Relaxed structures from a DFT study of an adlayer of N(CH3)2 on Si-terminated tetragonal WSi2(112)

They can include metastable forms and reference structures, such as a clean host or a free molecule. Learned potentials proposed many of the starting structures, and made any amorphous part.

A slab (C16H48N8Si60W24), relaxed in rev-vdW-DF2 with the first 48 atoms held:
156
Lattice="12.8777 0 0 -3.2607 9.6582 0 0 0 25" pbc="T T F"
Si 3.079 3.092 6
Si 9.518 3.092 6
Si -0.154 6.311 6
Si 6.285 6.311 6
Si 3.051 9.531 6
Si 9.49 9.531 6
Si 5.51 2.3 6.67
Si 11.949 2.3 6.67
Si 2.276 5.519 6.67
Si 8.715 5.519 6.67
Si -0.957 8.739 6.67
Si 5.482 8.739 6.67
W 1.479 1.485 7.322
W 7.918 1.485 7.322
W 4.685 4.705 7.322
W 11.124 4.705 7.322
W 1.451 7.924 7.322
W 7.89 7.924 7.322
Si 3.887 0.671 7.973
Si 10.326 0.671 7.973
Si 0.654 3.89 7.973
Si 7.093 3.89 7.973
Si 3.86 7.109 7.973
Si 10.299 7.109 7.973
Si 3.085 3.098 8.643
Si 9.524 3.098 8.643
Si -0.148 6.317 8.643
Si 6.29 6.317 8.643
Si 3.057 9.537 8.643
Si 9.496 9.537 8.643
W 5.493 2.283 9.294
W 11.932 2.283 9.294
W 2.26 5.503 9.294
W 8.699 5.503 9.294
W -0.973 8.722 9.294
W 5.465 8.722 9.294
Si 1.462 1.468 9.946
Si 7.901 1.468 9.946
Si 4.668 4.688 9.946
Si 11.107 4.688 9.946
Si 1.435 7.907 9.946
Si 7.874 7.907 9.946
Si 3.893 0.676 10.616
Si 10.332 0.676 10.616
Si 0.66 3.896 10.616
Si 7.099 3.896 10.616
Si 3.866 7.115 10.616
Si 10.304 7.115 10.616
W 3.077 3.095 11.266
W 9.516 3.095 11.266
W -0.147 6.307 11.255
W 6.292 6.307 11.254
W 3.038 9.527 11.258
W 9.477 9.527 11.258
Si 2.269 5.518 11.904
Si 8.708 5.518 11.903
Si -0.97 8.734 11.891
Si 5.469 8.733 11.891
Si 5.505 2.277 11.994
Si 11.944 2.277 11.993
Si 1.461 1.488 12.713
Si 7.901 1.488 12.712
Si 4.709 4.692 12.719
Si 11.147 4.692 12.719
Si 1.452 7.914 12.772
Si 7.891 7.913 12.771
W 3.878 7.122 13.148
W 10.316 7.123 13.148
W 3.864 0.671 13.174
W 10.303 0.67 13.173
W 0.697 3.918 13.184
W 7.136 3.918 13.184
Si 3.118 3.092 13.813
Si 9.558 3.093 13.814
Si -0.151 6.297 13.803
Si 6.289 6.298 13.802
Si 3.11 9.493 13.814
Si 9.548 9.494 13.814
Si 2.53 5.414 14.57
Si 8.966 5.417 14.569
Si -0.869 8.69 14.578
Si 5.571 8.689 14.579
Si 5.151 1.665 15.034
Si 11.585 1.667 15.035
N -0.055 3.05 15.208
N 6.386 3.05 15.208
H 1.361 1.496 15.521
H 7.804 1.498 15.524
H -1.464 4.585 15.584
H 4.973 4.583 15.583
C 1.056 2.438 15.988
C 7.498 2.441 15.989
H 1.893 3.128 15.988
H 8.333 3.132 15.988
C -0.556 4.174 16.034
C 5.882 4.174 16.034
H 1.501 8.769 15.995
H 7.949 8.773 15.993
H 0.214 4.939 16.065
H 6.651 4.941 16.064
H -1.875 6.574 16.221
H 4.567 6.57 16.22
N -1.048 8.507 16.332
N 5.391 8.504 16.333
N 2.417 5.336 16.363
N 8.855 5.341 16.362
H 1.06 6.944 16.457
H 7.497 6.949 16.456
H 3.131 9.053 16.633
H 9.57 9.063 16.649
N 5.086 1.076 16.693
N 11.517 1.081 16.694
H 3.532 3.597 16.772
H 9.97 3.603 16.771
C 2.069 9.301 16.77
C 8.506 9.307 16.774
H 2.875 0.764 16.912
H 9.31 0.762 16.915
H 0.762 2.254 17.028
H 7.204 2.258 17.029
C -1.557 7.308 16.967
C 4.882 7.305 16.967
H -0.748 3.857 17.066
H 5.691 3.858 17.066
C 1.636 6.288 17.119
C 8.074 6.293 17.117
C 3.061 4.436 17.292
C 9.499 4.442 17.291
C -0.868 9.537 17.335
C 5.566 9.535 17.337
H -0.8 6.862 17.637
H 5.638 6.86 17.639
H -2.425 7.547 17.604
H 4.012 7.543 17.601
H 1.742 8.923 17.749
H 8.17 8.927 17.749
H 1.426 0.165 17.793
H 7.857 0.163 17.789
H 0.929 5.754 17.786
H 7.368 5.758 17.786
H 2.267 6.908 17.777
H 8.705 6.914 17.775
H 3.837 4.952 17.895
H 10.276 4.959 17.893
C 5.097 1.662 18.022
C 11.529 1.668 18.022
H 4.744 2.695 18.037
H 11.172 2.7 18.038
H 2.321 4.019 18.008
H 8.76 4.025 18.007
H -0.241 9.155 18.163
H 6.189 9.153 18.168
H -0.344 1.65 18.498
H 6.1 1.64 18.499
H 4.425 1.087 18.685
H 10.861 1.091 18.687

A slab (C18H54N9Si60W24), relaxed in rev-vdW-DF2 with the first 48 atoms held:
165
Lattice="12.8777 0 0 -3.2607 9.6582 0 0 0 25" pbc="T T F"
Si 3.079 3.092 6
Si 9.518 3.092 6
Si -0.154 6.311 6
Si 6.285 6.311 6
Si 3.051 9.531 6
Si 9.49 9.531 6
Si 5.51 2.3 6.67
Si 11.949 2.3 6.67
Si 2.276 5.519 6.67
Si 8.715 5.519 6.67
Si -0.957 8.739 6.67
Si 5.482 8.739 6.67
W 1.479 1.485 7.322
W 7.918 1.485 7.322
W 4.685 4.705 7.322
W 11.124 4.705 7.322
W 1.451 7.924 7.322
W 7.89 7.924 7.322
Si 3.887 0.671 7.973
Si 10.326 0.671 7.973
Si 0.654 3.89 7.973
Si 7.093 3.89 7.973
Si 3.86 7.109 7.973
Si 10.299 7.109 7.973
Si 3.085 3.098 8.643
Si 9.524 3.098 8.643
Si -0.148 6.317 8.643
Si 6.29 6.317 8.643
Si 3.057 9.537 8.643
Si 9.496 9.537 8.643
W 5.493 2.283 9.294
W 11.932 2.283 9.294
W 2.26 5.503 9.294
W 8.699 5.503 9.294
W -0.973 8.722 9.294
W 5.465 8.722 9.294
Si 1.462 1.468 9.946
Si 7.901 1.468 9.946
Si 4.668 4.688 9.946
Si 11.107 4.688 9.946
Si 1.435 7.907 9.946
Si 7.874 7.907 9.946
Si 3.893 0.676 10.616
Si 10.332 0.676 10.616
Si 0.66 3.896 10.616
Si 7.099 3.896 10.616
Si 3.866 7.115 10.616
Si 10.304 7.115 10.616
W 9.513 3.1 11.24
W -0.151 6.282 11.233
W 6.273 6.31 11.231
W 9.486 9.532 11.214
W 3.052 3.098 11.302
W 3.068 9.53 11.294
Si 5.512 2.303 11.895
Si 8.726 5.525 11.875
Si -0.953 8.751 11.902
Si 11.935 2.269 12.024
Si 5.473 8.734 12.002
Si 2.237 5.486 12.055
Si 1.469 1.474 12.733
Si 7.928 1.507 12.675
Si 4.67 4.714 12.686
Si 11.1 4.706 12.734
Si 1.478 7.901 12.712
Si 7.849 7.908 12.707
W 10.333 7.143 13.096
W 3.917 0.677 13.163
W 10.337 0.708 13.17
W 7.116 3.934 13.161
W 0.628 3.898 13.338
W 3.917 7.124 13.255
Si -0.142 6.271 13.732
Si 9.413 9.451 13.749
Si 9.49 3.086 13.794
Si 6.275 6.301 13.762
Si 3.147 3.03 13.859
Si 3.017 9.616 13.859
Si 8.609 5.907 14.491
Si 5.59 2.402 14.56
Si -0.59 8.439 14.591
Si 4.811 8.688 15.113
N 9.556 0.119 15.185
Si 1.991 4.73 15.199
N 3.136 6.178 15.254
H 1.599 1.149 15.445
H 7.461 8.046 15.522
Si -0.535 3 15.626
H 4.644 4.724 15.571
H 2.28 8.133 15.59
H 8.371 1.835 15.675
H -1.769 6.099 15.711
H 8.248 9.602 15.919
H 3.562 1.07 15.962
C 4.283 5.647 16.045
H 5.104 6.359 16.039
C 7.315 9.038 15.953
C 9.224 1.26 16.067
H 10.111 1.89 16.114
H 7.159 4.378 16.146
H 1.261 6.823 16.079
C 2.308 7.144 16.054
H -2.533 9.415 16.144
H 9.522 3.949 16.161
N 8.332 6.077 16.234
C 1.046 0.796 16.323
N 5.353 2.12 16.29
N -0.732 7.861 16.299
H -0.176 5.791 16.428
H 4.853 0.061 16.539
H 2.72 2.564 16.547
C -1.056 6.454 16.466
C 4.427 1.069 16.635
N -0.064 1.64 16.618
H 9.607 7.697 16.634
H 6.627 0.568 16.903
C 7.445 5.146 16.876
N 4.594 8.556 16.903
N 11.444 3.733 16.98
N 1.87 4.414 16.985
H 6.997 8.961 16.996
H 8.998 0.908 17.083
C 10.034 3.921 17.126
H 4.01 5.428 17.082
H 2.681 7.237 17.07
H 1.712 0.777 17.192
C 8.927 7.014 17.158
H 6.522 5.601 17.255
H 7.09 2.726 17.373
C 2.549 3.209 17.404
C 5.997 2.712 17.459
H -1.505 6.308 17.454
H 6.076 7.158 17.497
C -0.401 8.373 17.618
H -0.217 9.437 17.637
C 3.742 9.482 17.6
H 4.101 1.204 17.676
H 5.644 3.736 17.66
H 7.916 4.66 17.747
H 9.846 4.853 17.665
H 8.158 7.603 17.682
H 9.584 3.114 17.752
H 12.19 0.066 17.862
C 12.22 1.167 17.866
H 3.53 3.442 17.861
C 5.288 7.781 17.909
H 11.202 1.534 18.017
H 9.493 6.508 17.962
H 0.498 7.887 18.046
H 1.098 6.086 18.079
H 2.889 8.979 18.11
H 1.96 2.653 18.16
C 1.825 5.277 18.163
H 0.159 3.503 18.35
C -0.859 3.88 18.308
H -1.236 8.175 18.321
H 7.566 0.356 18.396
H 5.763 2.114 18.351
H 2.811 5.713 18.425
H 4.593 7.132 18.485
H -0.857 4.94 18.619
H -0.043 1.454 18.74
H 5.763 8.459 18.651
H 1.538 4.666 19.034
H 11.415 3.339 19.063

A slab (C18H54N9Si60W24), relaxed in rev-vdW-DF2 with the first 48 atoms held:
165
Lattice="12.8777 0 0 -3.2607 9.6582 0 0 0 25" pbc="T T F"
Si 3.079 3.092 6
Si 9.518 3.092 6
Si -0.154 6.311 6
Si 6.285 6.311 6
Si 3.051 9.531 6
Si 9.49 9.531 6
Si 5.51 2.3 6.67
Si 11.949 2.3 6.67
Si 2.276 5.519 6.67
Si 8.715 5.519 6.67
Si -0.957 8.739 6.67
Si 5.482 8.739 6.67
W 1.479 1.485 7.322
W 7.918 1.485 7.322
W 4.685 4.705 7.322
W 11.124 4.705 7.322
W 1.451 7.924 7.322
W 7.89 7.924 7.322
Si 3.887 0.671 7.973
Si 10.326 0.671 7.973
Si 0.654 3.89 7.973
Si 7.093 3.89 7.973
Si 3.86 7.109 7.973
Si 10.299 7.109 7.973
Si 3.085 3.098 8.643
Si 9.524 3.098 8.643
Si -0.148 6.317 8.643
Si 6.29 6.317 8.643
Si 3.057 9.537 8.643
Si 9.496 9.537 8.643
W 5.493 2.283 9.294
W 11.932 2.283 9.294
W 2.26 5.503 9.294
W 8.699 5.503 9.294
W -0.973 8.722 9.294
W 5.465 8.722 9.294
Si 1.462 1.468 9.946
Si 7.901 1.468 9.946
Si 4.668 4.688 9.946
Si 11.107 4.688 9.946
Si 1.435 7.907 9.946
Si 7.874 7.907 9.946
Si 3.893 0.676 10.616
Si 10.332 0.676 10.616
Si 0.66 3.896 10.616
Si 7.099 3.896 10.616
Si 3.866 7.115 10.616
Si 10.304 7.115 10.616
W 9.526 3.082 11.227
W 3.08 3.108 11.3
W -0.167 6.293 11.255
W 6.271 6.32 11.299
W 3.051 9.524 11.254
W 9.493 9.528 11.278
Si 5.508 2.291 11.898
Si 11.952 2.29 11.909
Si 8.704 5.519 11.872
Si 2.23 5.517 12.024
Si 5.475 8.72 12.009
Si -0.954 8.754 11.973
Si 4.744 4.678 12.643
Si 11.083 4.682 12.635
Si 1.494 1.489 12.701
Si 7.947 1.458 12.707
Si 7.873 7.953 12.678
Si 1.463 7.926 12.779
W 7.133 3.896 13.114
W 10.399 0.697 13.201
W 3.937 0.75 13.184
W 0.608 3.852 13.204
W 3.889 7.112 13.245
W 10.242 7.123 13.154
Si 9.517 3.084 13.738
Si -0.309 6.613 13.735
Si 3.134 9.531 13.792
Si 9.581 9.535 13.829
Si 3.023 3.091 13.876
Si 6.42 6.249 13.871
Si 5.818 2.196 14.542
Si 8.832 5.454 14.532
Si 12.111 2.191 14.625
Si 3.455 5.223 14.879
N -0.042 5.265 14.929
Si 5.267 7.963 15.134
Si -1.503 8.38 15.135
N -0.016 9.547 15.203
N 6.39 9.455 15.165
H 10.956 4.37 15.275
H 1.719 6.302 15.347
H 1.497 8.069 15.339
H 8.033 1.151 15.437
H 7.981 8.112 15.602
H 1.947 1.451 15.719
C -1.222 5.034 15.773
C 8.99 0.894 15.902
H 9.649 1.753 15.851
H 6.811 4.325 15.87
C 0.865 5.866 15.877
C 1.11 8.907 15.911
H 11.531 0.16 16.032
H -1.722 5.988 15.969
C 7.529 9.026 16.014
H 1.917 9.637 15.984
C 2.859 0.99 16.102
H 3.677 1.711 16.104
H 8.331 3.095 16.23
H 1.234 3.238 16.154
N 5.904 2.472 16.304
N 8.818 5.14 16.281
N -0.605 2.25 16.45
H 0.361 6.694 16.382
C 6.161 3.876 16.62
H 5.264 4.487 16.63
H 1.167 5.134 16.612
H 10.004 3.464 16.723
H -0.923 4.606 16.734
N 3.356 5.149 16.662
H 0.244 0.303 16.817
C 8.961 3.792 16.783
H 6.716 6.221 16.836
H 2.875 7.196 16.941
N 5.218 7.696 16.903
N -1.778 8.262 16.922
H 0.829 8.6 16.93
H 8.825 0.652 16.953
C 0.6 2.864 16.967
H 3.596 3.082 16.989
H 9.133 7.086 17.006
H 7.208 8.844 17.047
H 2.71 0.631 17.132
H 5.642 0.666 17.423
C 9.136 6.053 17.352
H 10.541 1.467 17.474
C 3.377 3.993 17.537
C 2.955 6.261 17.499
C -2.655 9.232 17.545
H 3.894 9.243 17.457
C 5.852 1.725 17.552
H 1.173 2.153 17.585
H 6.64 3.958 17.606
C 6.119 6.78 17.562
C 11.485 1.971 17.654
H 0.349 3.7 17.651
H 8.666 3.743 17.848
H 10.125 5.826 17.783
H -0.61 6.657 17.771
C 4.65 8.587 17.893
H 1.986 6.051 17.995
C -1.1 7.597 18.03
H 9.36 8.746 18.046
H 6.818 1.818 18.089
H 2.418 3.886 18.071
H 5.074 2.117 18.235
H 11.275 2.916 18.195
H 8.411 5.938 18.179
H 5.581 6.059 18.208
H 6.816 7.333 18.228
H 1.143 0.134 18.34
H 4.15 4.119 18.319
H 3.674 6.375 18.317
H 12.07 1.349 18.356
H 5.425 9.215 18.388
H -0.351 8.263 18.513
H 4.173 8.029 18.719
H -1.842 7.361 18.816

A slab (C18H54N9Si60W24), relaxed in rev-vdW-DF2 with the first 48 atoms held:
165
Lattice="12.8777 0 0 -3.2607 9.6582 0 0 0 25" pbc="T T F"
Si 3.079 3.092 6
Si 9.518 3.092 6
Si -0.154 6.311 6
Si 6.285 6.311 6
Si 3.051 9.531 6
Si 9.49 9.531 6
Si 5.51 2.3 6.67
Si 11.949 2.3 6.67
Si 2.276 5.519 6.67
Si 8.715 5.519 6.67
Si -0.957 8.739 6.67
Si 5.482 8.739 6.67
W 1.479 1.485 7.322
W 7.918 1.485 7.322
W 4.685 4.705 7.322
W 11.124 4.705 7.322
W 1.451 7.924 7.322
W 7.89 7.924 7.322
Si 3.887 0.671 7.973
Si 10.326 0.671 7.973
Si 0.654 3.89 7.973
Si 7.093 3.89 7.973
Si 3.86 7.109 7.973
Si 10.299 7.109 7.973
Si 3.085 3.098 8.643
Si 9.524 3.098 8.643
Si -0.148 6.317 8.643
Si 6.29 6.317 8.643
Si 3.057 9.537 8.643
Si 9.496 9.537 8.643
W 5.493 2.283 9.294
W 11.932 2.283 9.294
W 2.26 5.503 9.294
W 8.699 5.503 9.294
W -0.973 8.722 9.294
W 5.465 8.722 9.294
Si 1.462 1.468 9.946
Si 7.901 1.468 9.946
Si 4.668 4.688 9.946
Si 11.107 4.688 9.946
Si 1.435 7.907 9.946
Si 7.874 7.907 9.946
Si 3.893 0.676 10.616
Si 10.332 0.676 10.616
Si 0.66 3.896 10.616
Si 7.099 3.896 10.616
Si 3.866 7.115 10.616
Si 10.304 7.115 10.616
W 9.514 3.1 11.241
W -0.151 6.282 11.233
W 6.272 6.31 11.231
W 9.486 9.533 11.214
W 3.052 3.098 11.302
W 3.068 9.53 11.294
Si 5.513 2.304 11.895
Si 8.726 5.525 11.876
Si -0.953 8.751 11.902
Si 11.935 2.27 12.024
Si 5.473 8.734 12.003
Si 2.237 5.486 12.055
Si 1.469 1.474 12.733
Si 7.928 1.508 12.676
Si 4.67 4.714 12.687
Si 11.1 4.707 12.734
Si 1.477 7.901 12.711
Si 7.849 7.909 12.707
W 10.333 7.144 13.096
W 3.917 0.677 13.162
W 10.337 0.709 13.17
W 7.116 3.934 13.161
W 0.627 3.898 13.338
W 3.917 7.124 13.255
Si -0.142 6.271 13.732
Si 9.413 9.451 13.749
Si 9.49 3.086 13.794
Si 6.275 6.301 13.762
Si 3.146 3.03 13.859
Si 3.017 9.616 13.858
Si 8.608 5.909 14.491
Si 5.591 2.4 14.56
Si -0.591 8.44 14.59
Si 4.81 8.688 15.113
N 9.554 0.118 15.185
Si 1.99 4.73 15.2
N 3.135 6.178 15.254
H 1.599 1.153 15.446
H 7.457 8.044 15.522
Si -0.542 3 15.62
H 4.642 4.724 15.574
H 2.28 8.133 15.59
H 8.371 1.836 15.673
H -1.768 6.098 15.709
H 8.248 9.6 15.917
H 3.559 1.073 15.965
C 4.282 5.647 16.045
H 5.103 6.358 16.037
C 7.314 9.037 15.953
C 9.222 1.26 16.067
H 10.11 1.889 16.115
H 7.155 4.381 16.147
H 1.26 6.823 16.078
C 2.307 7.144 16.054
H -2.532 9.418 16.143
H 9.514 3.947 16.162
N 8.33 6.079 16.235
C 1.045 0.8 16.323
N 5.353 2.12 16.29
N -0.734 7.862 16.297
H -0.176 5.792 16.429
H 4.851 0.061 16.536
H 2.722 2.566 16.549
C -1.057 6.454 16.465
C 4.426 1.07 16.635
N -0.067 1.642 16.615
H 9.608 7.697 16.636
H 6.625 0.568 16.903
C 7.443 5.148 16.877
N 4.593 8.556 16.903
N 11.439 3.733 16.975
N 1.87 4.416 16.985
H 6.996 8.962 16.996
H 8.995 0.908 17.082
C 10.029 3.92 17.125
H 4.01 5.431 17.084
H 2.68 7.237 17.07
H 1.709 0.782 17.193
C 8.927 7.015 17.16
H 6.52 5.605 17.257
H 7.09 2.729 17.369
C 2.549 3.211 17.406
C 5.998 2.712 17.458
H -1.508 6.308 17.452
H 6.076 7.16 17.496
C -0.403 8.375 17.616
H -0.223 9.44 17.634
C 3.739 9.481 17.6
H 4.103 1.203 17.677
H 5.643 3.735 17.66
H 7.913 4.661 17.747
H 9.842 4.852 17.664
H 8.158 7.606 17.683
H 9.581 3.113 17.753
H 12.187 0.068 17.859
C 12.217 1.168 17.863
H 3.529 3.444 17.866
C 5.287 7.782 17.909
H 11.198 1.535 18.014
H 9.491 6.507 17.964
H 0.498 7.891 18.043
H 1.097 6.089 18.077
H 2.887 8.977 18.109
H 1.958 2.655 18.161
C 1.823 5.279 18.163
H 0.157 3.507 18.342
C -0.862 3.881 18.302
H -1.236 8.174 18.32
H 7.563 0.356 18.397
H 5.766 2.113 18.35
H 2.809 5.714 18.427
H 4.593 7.132 18.485
H -0.862 4.941 18.614
H -0.046 1.457 18.737
H 5.762 8.461 18.651
H 1.532 4.668 19.034
H 11.414 3.339 19.059

A slab (C18H54N9Si60W24), relaxed in rev-vdW-DF2 with the first 48 atoms held:
165
Lattice="12.8777 0 0 -3.2607 9.6582 0 0 0 25" pbc="T T F"
Si 3.079 3.092 6
Si 9.518 3.092 6
Si -0.154 6.311 6
Si 6.285 6.311 6
Si 3.051 9.531 6
Si 9.49 9.531 6
Si 5.51 2.3 6.67
Si 11.949 2.3 6.67
Si 2.276 5.519 6.67
Si 8.715 5.519 6.67
Si -0.957 8.739 6.67
Si 5.482 8.739 6.67
W 1.479 1.485 7.322
W 7.918 1.485 7.322
W 4.685 4.705 7.322
W 11.124 4.705 7.322
W 1.451 7.924 7.322
W 7.89 7.924 7.322
Si 3.887 0.671 7.973
Si 10.326 0.671 7.973
Si 0.654 3.89 7.973
Si 7.093 3.89 7.973
Si 3.86 7.109 7.973
Si 10.299 7.109 7.973
Si 3.085 3.098 8.643
Si 9.524 3.098 8.643
Si -0.148 6.317 8.643
Si 6.29 6.317 8.643
Si 3.057 9.537 8.643
Si 9.496 9.537 8.643
W 5.493 2.283 9.294
W 11.932 2.283 9.294
W 2.26 5.503 9.294
W 8.699 5.503 9.294
W -0.973 8.722 9.294
W 5.465 8.722 9.294
Si 1.462 1.468 9.946
Si 7.901 1.468 9.946
Si 4.668 4.688 9.946
Si 11.107 4.688 9.946
Si 1.435 7.907 9.946
Si 7.874 7.907 9.946
Si 3.893 0.676 10.616
Si 10.332 0.676 10.616
Si 0.66 3.896 10.616
Si 7.099 3.896 10.616
Si 3.866 7.115 10.616
Si 10.304 7.115 10.616
W 9.526 3.082 11.227
W 3.08 3.108 11.3
W -0.167 6.293 11.255
W 6.272 6.319 11.299
W 3.051 9.524 11.254
W 9.492 9.528 11.278
Si 5.508 2.291 11.898
Si 11.951 2.29 11.909
Si 8.704 5.519 11.872
Si 2.23 5.517 12.024
Si 5.475 8.72 12.009
Si -0.954 8.754 11.973
Si 4.744 4.678 12.643
Si 11.083 4.682 12.635
Si 1.494 1.489 12.701
Si 7.947 1.458 12.707
Si 7.873 7.953 12.678
Si 1.463 7.926 12.779
W 7.133 3.896 13.114
W 10.399 0.697 13.201
W 3.936 0.75 13.184
W 0.608 3.852 13.204
W 3.889 7.112 13.246
W 10.242 7.122 13.155
Si 9.517 3.084 13.738
Si -0.309 6.613 13.735
Si 3.133 9.531 13.791
Si 9.58 9.536 13.83
Si 3.023 3.091 13.876
Si 6.421 6.249 13.871
Si 5.818 2.196 14.542
Si 8.832 5.454 14.532
Si 12.11 2.192 14.625
Si 3.456 5.223 14.879
N -0.042 5.265 14.929
Si 5.268 7.962 15.134
Si -1.505 8.38 15.135
N -0.017 9.546 15.203
N 6.389 9.454 15.165
H 10.955 4.37 15.274
H 1.719 6.301 15.347
H 1.496 8.068 15.339
H 8.031 1.149 15.435
H 7.981 8.113 15.604
H 1.948 1.452 15.719
C -1.222 5.035 15.773
C 8.988 0.893 15.902
H 9.646 1.752 15.851
H 6.808 4.325 15.872
C 0.865 5.866 15.877
C 1.109 8.906 15.911
H 11.531 0.161 16.032
H -1.721 5.989 15.969
C 7.529 9.026 16.015
H 1.917 9.635 15.983
C 2.859 0.989 16.102
H 3.678 1.71 16.104
H 8.328 3.094 16.229
H 1.232 3.237 16.154
N 5.905 2.47 16.305
N 8.818 5.138 16.281
N -0.607 2.25 16.45
H 0.362 6.693 16.383
C 6.16 3.874 16.622
H 5.263 4.484 16.637
H 1.168 5.133 16.612
H 10.003 3.461 16.718
H -0.924 4.606 16.734
N 3.357 5.149 16.661
H 0.243 0.303 16.819
C 8.96 3.79 16.781
H 6.718 6.218 16.835
H 2.879 7.197 16.939
N 5.221 7.694 16.904
N -1.78 8.262 16.922
H 0.828 8.599 16.93
H 8.823 0.652 16.953
C 0.599 2.863 16.967
H 3.591 3.082 16.989
H 9.136 7.083 17.009
H 7.208 8.846 17.048
H 2.709 0.63 17.132
H 5.648 0.662 17.419
C 9.138 6.05 17.353
H 10.538 1.469 17.474
C 3.374 3.994 17.537
C 2.957 6.263 17.498
C -2.656 9.233 17.545
H 3.899 9.241 17.463
C 5.851 1.722 17.552
H 1.171 2.152 17.585
H 6.642 3.955 17.608
C 6.123 6.778 17.562
C 11.483 1.972 17.653
H 0.347 3.7 17.651
H 8.668 3.739 17.846
H 10.127 5.821 17.783
H -0.61 6.658 17.77
C 4.656 8.585 17.896
H 1.987 6.054 17.993
C -1.101 7.598 18.03
H 9.358 8.746 18.047
H 6.814 1.819 18.092
H 2.415 3.889 18.07
H 5.068 2.108 18.231
H 11.274 2.917 18.195
H 8.413 5.934 18.181
H 5.585 6.057 18.209
H 6.821 7.33 18.226
H 1.142 0.134 18.34
H 4.146 4.118 18.32
H 3.675 6.376 18.317
H 12.067 1.349 18.356
H 5.432 9.213 18.389
H -0.352 8.264 18.513
H 4.182 8.026 18.723
H -1.842 7.361 18.815
